Relaxed structures: Im-3m Li(100) on Pnma NiGe(001)

3 cells of Li(100) on 2 of NiGe(001), with [001] along [010]; the film is strained by +2.0% and −1.4% in the plane and −0.5% along its normal. The learned potential PET-MAD placed the film on the substrate, for up to three pairs of terminations. DFT then relaxed up to 6 Å on each side of the interface, with the rest of the substrate held and the rest of the film rigid, and the same atoms of each slab alone.

The interface (16 Ge, 21 Li and 16 Ni atoms), relaxed in r2SCAN+rVV10:
53
Lattice="3.4257 0 0 0 10.6304 0 0 0 34.56" pbc="T T F"
Ge 0.861 1.619 6.792
Ge 0.861 6.934 6.792
Ni 2.572 0.124 7.342
Ni 2.572 5.44 7.342
Ni 2.572 2.711 7.921
Ni 2.572 8.026 7.921
Ge 0.86 4.287 8.444
Ge 0.86 9.603 8.444
Ge 2.572 1.052 9.55
Ge 2.572 6.367 9.55
Ni 0.858 2.647 10.12
Ni 0.858 7.962 10.12
Ni 0.859 5.281 10.769
Ni 0.859 10.596 10.769
Ge 2.57 3.677 11.402
Ge 2.57 8.993 11.402
Ge 0.859 1.629 12.386
Ge 0.859 6.938 12.392
Ni 2.572 0.024 13.037
Ni 2.572 5.321 13.041
Ni 2.571 2.69 13.638
Ni 2.571 8.006 13.646
Ge 0.859 9.593 14.343
Ge 0.859 4.24 14.371
Ge 2.573 1.079 15.298
Ge 2.572 6.348 15.259
Ni 0.859 7.938 16.004
Ni 0.86 2.644 16.118
Ni 0.86 5.248 16.526
Ni 0.86 10.572 16.52
Ge 2.573 9.158 17.343
Ge 2.573 3.86 17.495
Li 2.573 6.571 17.677
Li 2.575 1.27 17.769
Li 0.859 7.926 18.758
Li 0.861 2.606 19.156
Li 0.862 5.22 19.291
Li 0.869 10.272 19.29
Li 2.576 7.672 21.063
Li 2.576 4.04 21.221
Li 2.58 0.814 21.25
Li 0.866 2.401 22.86
Li 0.866 5.945 22.86
Li 0.866 9.488 22.86
Li 2.579 0.633 24.536
Li 2.579 4.177 24.536
Li 2.579 7.72 24.536
Li 0.867 2.412 26.2
Li 0.867 5.956 26.2
Li 0.867 9.499 26.2
Li 2.58 0.643 28.039
Li 2.58 4.187 28.039
Li 2.58 7.73 28.039

The slab of Pnma NiGe(001) alone (16 Ge and 16 Ni atoms), relaxed in r2SCAN+rVV10:
32
Lattice="3.4257 0 0 0 10.6304 0 0 0 24" pbc="T T F"
Ge 0.861 1.619 6.889
Ge 0.861 6.934 6.889
Ni 2.572 0.124 7.439
Ni 2.572 5.44 7.439
Ni 2.572 2.711 8.019
Ni 2.572 8.026 8.019
Ge 0.86 4.287 8.541
Ge 0.86 9.603 8.541
Ge 2.572 1.052 9.647
Ge 2.572 6.367 9.647
Ni 0.858 2.647 10.218
Ni 0.858 7.962 10.218
Ni 0.859 5.281 10.867
Ni 0.859 10.596 10.867
Ge 2.57 3.677 11.5
Ge 2.57 8.993 11.5
Ge 0.857 1.636 12.495
Ge 0.857 6.951 12.494
Ni 2.57 0.031 13.107
Ni 2.57 5.347 13.107
Ni 2.57 2.669 13.766
Ni 2.57 7.985 13.766
Ge 0.857 4.286 14.364
Ge 0.857 9.601 14.364
Ge 2.569 1.046 15.481
Ge 2.569 6.361 15.48
Ni 0.856 2.643 15.976
Ni 0.856 7.958 15.976
Ni 0.856 5.188 16.543
Ni 0.856 10.503 16.543
Ge 2.569 3.661 17.221
Ge 2.569 8.976 17.221

The strained slab of Im-3m Li(100) alone (21 Li atoms), relaxed in r2SCAN+rVV10:
21
Lattice="3.4257 0 0 0 10.6304 0 0 0 24" pbc="T T F"
Li 2.585 0.608 6.68
Li 2.58 4.153 6.692
Li 2.585 7.698 6.674
Li 0.869 2.371 8.566
Li 0.87 5.934 8.563
Li 0.871 9.462 8.56
Li 2.582 0.599 10.326
Li 2.582 4.149 10.319
Li 2.582 7.694 10.329
Li 0.868 2.373 11.991
Li 0.868 5.917 11.991
Li 0.868 9.46 11.991
Li 2.582 0.605 13.667
Li 2.582 4.149 13.667
Li 2.582 7.692 13.667
Li 0.87 2.384 15.33
Li 0.87 5.928 15.33
Li 0.87 9.471 15.33
Li 2.583 0.615 17.169
Li 2.583 4.159 17.169
Li 2.583 7.702 17.169
